Relaxed crystal structures

V3As2 (P4/m), relaxed in PBE:
{"group": "P4/m", "cell": {"a": 9.428, "c": 3.294}, "sites": [["V", "1a", 0, 0, 0], ["V", "1d", 0.5, 0.5, 0.5], ["V", "2e", 0, 0.5, 0], ["V", "4j", 0.3216, 0.368, 0], ["V", "4k", 0.1018, 0.7847, 0.5], ["As", "4j", 0.0901, 0.2545, 0], ["As", "4k", 0.2143, 0.5398, 0.5]]}

V2CAs (P63/mmc), relaxed in PBE:
{"group": "P6_3/mmc", "cell": {"a": 3.107, "c": 11.405}, "sites": [["V", "4f", "1/3", "2/3", 0.0908], ["As", "2d", "1/3", "2/3", 0.75], ["C", "2a", 0, 0, 0]]}

V3CAs (Cmcm), relaxed in PBE:
{"group": "Cmcm", "cell": {"a": 3.114, "b": 10.163, "c": 7.678}, "sites": [["V", "4c", 0, 0.9547, 0.25], ["V", "8f", 0, 0.6262, 0.0509], ["As", "4c", 0, 0.2585, 0.25], ["C", "4a", 0, 0, 0]]}

V5C3As2 (R-3m), relaxed in PBE:
{"group": "R-3m", "cell": {"a": 3.07, "c": 41.611}, "sites": [["C", "3a", 0, 0, 0], ["V", "6c", "2/3", "1/3", 0.0252], ["As", "6c", "1/3", "2/3", 0.0695], ["V", "6c", "2/3", "1/3", 0.1142], ["C", "6c", 0, 0, 0.1379], ["V", "3b", 0, 0, 0.5]]}

V2B2As (P-6m2), relaxed in PBE:
{"group": "P-6m2", "cell": {"a": 3.071, "c": 6.444}, "sites": [["V", "2g", 0, 0, 0.2779], ["As", "1c", "1/3", "2/3", 0], ["B", "1d", "1/3", "2/3", 0.5], ["B", "1f", "2/3", "1/3", 0.5]]}

V2B2As (Cmmm), relaxed in PBE:
{"group": "Cmmm", "cell": {"a": 3.042, "b": 11.034, "c": 3.118}, "sites": [["As", "2a", 0, 0, 0], ["B", "4i", 0, 0.2153, 0], ["V", "4j", 0, 0.3595, 0.5]]}

V3B4As2 (P-3m1), relaxed in PBE:
{"group": "P-3m1", "cell": {"a": 3.054, "c": 11.749}, "sites": [["V", "1a", 0, 0, 0], ["B", "2d", "1/3", "2/3", 0.1277], ["B", "2d", "2/3", "1/3", 0.1298], ["V", "2c", 0, 0, 0.2507], ["As", "2d", "1/3", "2/3", 0.4014]]}

V5CAs3 (P63/mcm), relaxed in PBE:
{"group": "P6_3/mcm", "cell": {"a": 7.135, "c": 5.252}, "sites": [["V", "4d", "1/3", "2/3", 0], ["V", "6g", 0.2231, 0, 0.25], ["As", "6g", 0.5971, 0, 0.25], ["C", "2b", 0, 0, 0]]}

V2B2As (R-3m), relaxed in PBE:
{"group": "R-3m", "cell": {"a": 3.053, "c": 19.913}, "sites": [["As", "3a", 0, 0, 0], ["V", "6c", "1/3", "2/3", 0.0958], ["B", "6c", 0, 0, 0.167]]}

V2B2As (P63/mmc), relaxed in PBE:
{"group": "P6_3/mmc", "cell": {"a": 3.072, "c": 12.882}, "sites": [["V", "4e", 0, 0, 0.1111], ["As", "2c", "1/3", "2/3", 0.25], ["B", "4f", "1/3", "2/3", 0.5006]]}
